Relaxed crystal structures

Cs2NbVS5 (Cm), relaxed in r2SCAN:
{"group": "Cm", "cell": {"a": 13.488, "b": 4.819, "c": 8.686, "beta": 100.78}, "sites": [["Cs", "2a", 0.41, 0, 0.155], ["Cs", "2a", 0.5855, 0, 0.8021], ["Nb", "2a", 0.1526, 0, 0.3914], ["V", "2a", 0.8533, 0, 0.5836], ["S", "2a", 0.9992, 0, 0.4762], ["S", "2a", 0.1326, 0, 0.1305], ["S", "2a", 0.8764, 0, 0.8352], ["S", "2a", 0.3275, 0, 0.5244], ["S", "2a", 0.685, 0, 0.4543]]}

Ba5PbNb2S10 (Fmm2), relaxed in r2SCAN:
{"group": "Fmm2", "cell": {"a": 14.38, "b": 11.868, "c": 11.697}, "sites": [["Pb", "4a", 0, 0, 0.1928], ["Ba", "4a", 0, 0, 0.8526], ["Ba", "8c", 0, 0.3376, 0.0033], ["Ba", "8b", 0.25, 0.25, 0.7496], ["Nb", "8d", 0.2511, 0, 0.0002], ["S", "8c", 0, 0.2553, 0.7524], ["S", "8d", 0.355, 0, 0.1519], ["S", "8d", 0.3475, 0, 0.8426], ["S", "16e", 0.1548, 0.1527, -0.0002]]}

Li4Mg2CdNb2S9 (C2/m), relaxed in r2SCAN:
{"group": "C2/m", "cell": {"a": 11.667, "b": 5.143, "c": 11.212, "beta": 108.95}, "sites": [["Cd", "2b", 0, 0.5, 0], ["Nb", "4i", 0.1769, 0, 0.2331], ["Li", "4i", 0.1619, 0, 0.8902], ["Li", "4i", 0.8319, 0, 0.4561], ["Mg", "4i", 0.4977, 0, 0.3345], ["S", "2a", 0, 0, 0], ["S", "4i", 0.6646, 0, 0.2283], ["S", "4i", 0.3202, 0, 0.1196], ["S", "4i", 0.0117, 0, 0.3232], ["S", "4i", 0.3367, 0, 0.4398]]}

Li4Mg2ZnNb2S9 (C2/m), relaxed in r2SCAN:
{"group": "C2/m", "cell": {"a": 11.602, "b": 5.104, "c": 11.043, "beta": 109.01}, "sites": [["Zn", "2b", 0, 0.5, 0], ["Nb", "4i", 0.1733, 0, 0.2244], ["Li", "4i", 0.1625, 0, 0.89], ["Li", "4i", 0.8334, 0, 0.4562], ["Mg", "4i", 0.4975, 0, 0.3355], ["S", "2a", 0, 0, 0], ["S", "4i", 0.6523, 0, 0.2091], ["S", "4i", 0.3228, 0, 0.1168], ["S", "4i", 0.0111, 0, 0.3243], ["S", "4i", 0.3334, 0, 0.438]]}

CaNbV2N5 (Cmcm), relaxed in r2SCAN:
{"group": "Cmcm", "cell": {"a": 2.953, "b": 9.946, "c": 12.994}, "sites": [["Nb", "4a", 0, 0, 0], ["V", "8f", 0, 0.2556, 0.1177], ["Ca", "4c", 0, 0.5109, 0.25], ["N", "4c", 0, 0.2045, 0.25], ["N", "8f", 0, 0.3651, 0.558], ["N", "8f", 0, 0.1109, 0.6337]]}

Sr2La3Fe2Nb2P2N7 (I4/mmm), relaxed in r2SCAN:
{"group": "I4/mmm", "cell": {"a": 4.017, "c": 36.841}, "sites": [["La", "2a", 0, 0, 0], ["La", "4e", 0, 0, 0.4274], ["Sr", "4e", 0, 0, 0.328], ["Nb", "4e", 0, 0, 0.118], ["Fe", "4d", 0, 0.5, 0.25], ["P", "4e", 0, 0, 0.2172], ["N", "2b", 0, 0, 0.5], ["N", "4e", 0, 0, 0.0656], ["N", "8g", 0, 0.5, 0.1261]]}

La5Fe2Nb2Si2N7 (I4/mmm), relaxed in r2SCAN:
{"group": "I4/mmm", "cell": {"a": 4.03, "c": 36.605}, "sites": [["La", "2a", 0, 0, 0], ["La", "4e", 0, 0, 0.4298], ["La", "4e", 0, 0, 0.3282], ["Nb", "4e", 0, 0, 0.1192], ["Fe", "4d", 0, 0.5, 0.25], ["Si", "4e", 0, 0, 0.2153], ["N", "2b", 0, 0, 0.5], ["N", "4e", 0, 0, 0.066], ["N", "8g", 0, 0.5, 0.128]]}

Ca2La3Fe2Nb2P2N7 (I4/mmm), relaxed in r2SCAN:
{"group": "I4/mmm", "cell": {"a": 3.989, "c": 35.585}, "sites": [["La", "2a", 0, 0, 0], ["La", "4e", 0, 0, 0.4255], ["Ca", "4e", 0, 0, 0.3273], ["Nb", "4e", 0, 0, 0.1232], ["Fe", "4d", 0, 0.5, 0.25], ["P", "4e", 0, 0, 0.2161], ["N", "2b", 0, 0, 0.5], ["N", "4e", 0, 0, 0.0682], ["N", "8g", 0, 0.5, 0.1314]]}

Ca3La2Fe2Nb2As2N6S (I4/mmm), relaxed in r2SCAN:
{"group": "I4/mmm", "cell": {"a": 4.045, "c": 36.622}, "sites": [["Ca", "2a", 0, 0, 0], ["La", "4e", 0, 0, 0.4211], ["Ca", "4e", 0, 0, 0.3291], ["Nb", "4e", 0, 0, 0.1211], ["Fe", "4d", 0, 0.5, 0.25], ["As", "4e", 0, 0, 0.2123], ["S", "2b", 0, 0, 0.5], ["N", "4e", 0, 0, 0.0685], ["N", "8g", 0, 0.5, 0.1292]]}

Ca3La2Fe2Nb2As2N6S (I4/mmm), relaxed in PBEsol:
{"group": "I4/mmm", "cell": {"a": 3.998, "c": 35.637}, "sites": [["Ca", "2a", 0, 0, 0], ["La", "4e", 0, 0, 0.4198], ["Ca", "4e", 0, 0, 0.3259], ["Nb", "4e", 0, 0, 0.1238], ["Fe", "4d", 0, 0.5, 0.25], ["As", "4e", 0, 0, 0.2156], ["S", "2b", 0, 0, 0.5], ["N", "4e", 0, 0, 0.0695], ["N", "8g", 0, 0.5, 0.1323]]}

Ca6La4Fe4Nb4As3PN12S2 (Amm2), relaxed in PBEsol:
{"group": "Amm2", "cell": {"a": 5.643, "b": 5.643, "c": 35.395}, "sites": [["Ca", "2a", 0, 0, 0], ["Ca", "2b", 0.5, 0, 0.5001], ["Ca", "2a", 0, 0, 0.3249], ["Ca", "2b", 0.5, 0, 0.8246], ["Ca", "2a", 0, 0, 0.6754], ["Ca", "2b", 0.5, 0, 0.1754], ["La", "2a", 0, 0, 0.4193], ["La", "2b", 0.5, 0, 0.9193], ["La", "2a", 0, 0, 0.5808], ["La", "2b", 0.5, 0, 0.0808], ["Nb", "2a", 0, 0, 0.1246], ["Nb", "2b", 0.5, 0, 0.6248], ["Nb", "2a", 0, 0, 0.8753], ["Nb", "2b", 0.5, 0, 0.3753], ["Fe", "8f", 0.2449, 0.2449, 0.2491], ["P", "2a", 0, 0, 0.2212], ["As", "2b", 0.5, 0, 0.7171], ["As", "2a", 0, 0, 0.7824], ["As", "2b", 0.5, 0, 0.2824], ["S", "2a", 0, 0, 0.5], ["S", "2b", 0.5, 0, 0], ["N", "2a", 0, 0, 0.0701], ["N", "2b", 0.5, 0, 0.5701], ["N", "2a", 0, 0, 0.9299], ["N", "2b", 0.5, 0, 0.4299], ["N", "8f", 0.2498, 0.2498, 0.1336], ["N", "8f", 0.25, 0.25, 0.8665]]}

Sr2CaY2Fe2Nb2As2N6S (I4/mmm), relaxed in r2SCAN:
{"group": "I4/mmm", "cell": {"a": 3.998, "c": 37.623}, "sites": [["Ca", "2a", 0, 0, 0], ["Sr", "4e", 0, 0, 0.4248], ["Y", "4e", 0, 0, 0.3318], ["Nb", "4e", 0, 0, 0.1215], ["Fe", "4d", 0, 0.5, 0.25], ["As", "4e", 0, 0, 0.2131], ["S", "2b", 0, 0, 0.5], ["N", "4e", 0, 0, 0.0717], ["N", "8g", 0, 0.5, 0.1356]]}

Sr3Y2Fe2Nb2As2N6S (I4/mmm), relaxed in r2SCAN:
{"group": "I4/mmm", "cell": {"a": 4.028, "c": 37.843}, "sites": [["Sr", "2a", 0, 0, 0], ["Sr", "4e", 0, 0, 0.4232], ["Y", "4e", 0, 0, 0.3309], ["Nb", "4e", 0, 0, 0.1234], ["Fe", "4d", 0, 0.5, 0.25], ["As", "4e", 0, 0, 0.2137], ["S", "2b", 0, 0, 0.5], ["N", "4e", 0, 0, 0.0741], ["N", "8g", 0, 0.5, 0.137]]}

Ba3Fe2Sc2Nb2As2N6S (I4/mmm), relaxed in r2SCAN:
{"group": "I4/mmm", "cell": {"a": 4.067, "c": 38.555}, "sites": [["Ba", "2a", 0, 0, 0], ["Ba", "4e", 0, 0, 0.4178], ["Sc", "4e", 0, 0, 0.3291], ["Nb", "4e", 0, 0, 0.133], ["Fe", "4d", 0, 0.5, 0.25], ["As", "4e", 0, 0, 0.2155], ["S", "2b", 0, 0, 0.5], ["N", "4e", 0, 0, 0.0843], ["N", "8g", 0, 0.5, 0.1455]]}

Sr3Lu2Fe2Nb2As2N6S (I4/mmm), relaxed in r2SCAN:
{"group": "I4/mmm", "cell": {"a": 4.007, "c": 37.593}, "sites": [["Sr", "2a", 0, 0, 0], ["Sr", "4e", 0, 0, 0.4228], ["Lu", "4e", 0, 0, 0.3307], ["Nb", "4e", 0, 0, 0.1249], ["Fe", "4d", 0, 0.5, 0.25], ["As", "4e", 0, 0, 0.2134], ["S", "2b", 0, 0, 0.5], ["N", "4e", 0, 0, 0.0751], ["N", "8g", 0, 0.5, 0.1388]]}

SrCa2LaLuFe2Nb2As2N6S (I4mm), relaxed in r2SCAN:
{"group": "I4mm", "cell": {"a": 4.011, "c": 36.938}, "sites": [["Ca", "2a", 0, 0, 0], ["Ca", "2a", 0, 0, 0.6708], ["La", "2a", 0, 0, 0.579], ["Sr", "2a", 0, 0, 0.4245], ["Lu", "2a", 0, 0, 0.332], ["Nb", "2a", 0, 0, 0.1214], ["Nb", "2a", 0, 0, 0.8773], ["Fe", "4b", 0, 0.5, 0.2503], ["As", "2a", 0, 0, 0.2127], ["As", "2a", 0, 0, 0.7875], ["S", "2a", 0, 0, 0.5014], ["N", "2a", 0, 0, 0.0692], ["N", "2a", 0, 0, 0.9282], ["N", "4b", 0, 0.5, 0.1301], ["N", "4b", 0, 0.5, 0.8634]]}

Sr3Lu2Fe2Nb2As2N6S (Immm), relaxed in r2SCAN:
{"group": "Immm", "cell": {"a": 4.114, "b": 3.94, "c": 39.391}, "sites": [["Sr", "2a", 0, 0, 0], ["Sr", "4i", 0, 0, 0.4264], ["Lu", "4i", 0, 0, 0.3396], ["Nb", "4i", 0, 0, 0.119], ["Fe", "4i", 0, 0, 0.2492], ["As", "4j", 0.5, 0, 0.2152], ["S", "2c", 0.5, 0.5, 0], ["N", "4i", 0, 0, 0.0715], ["N", "4j", 0.5, 0, 0.129], ["N", "4j", 0.5, 0, 0.636]]}

Sr3Lu2Fe2Nb2As2N6S (I4mm), relaxed in r2SCAN:
{"group": "I4mm", "cell": {"a": 3.998, "c": 37.089}, "sites": [["Lu", "2a", 0, 0, 0], ["Sr", "2a", 0, 0, 0.6679], ["Sr", "2a", 0, 0, 0.5727], ["Sr", "2a", 0, 0, 0.4229], ["Lu", "2a", 0, 0, 0.333], ["Nb", "2a", 0, 0, 0.1123], ["Nb", "2a", 0, 0, 0.8793], ["Fe", "4b", 0, 0.5, 0.2535], ["As", "2a", 0, 0, 0.2161], ["As", "2a", 0, 0, 0.791], ["S", "2a", 0, 0, 0.4971], ["N", "2a", 0, 0, 0.0588], ["N", "2a", 0, 0, 0.9309], ["N", "4b", 0, 0.5, 0.1237], ["N", "4b", 0, 0.5, 0.8658]]}
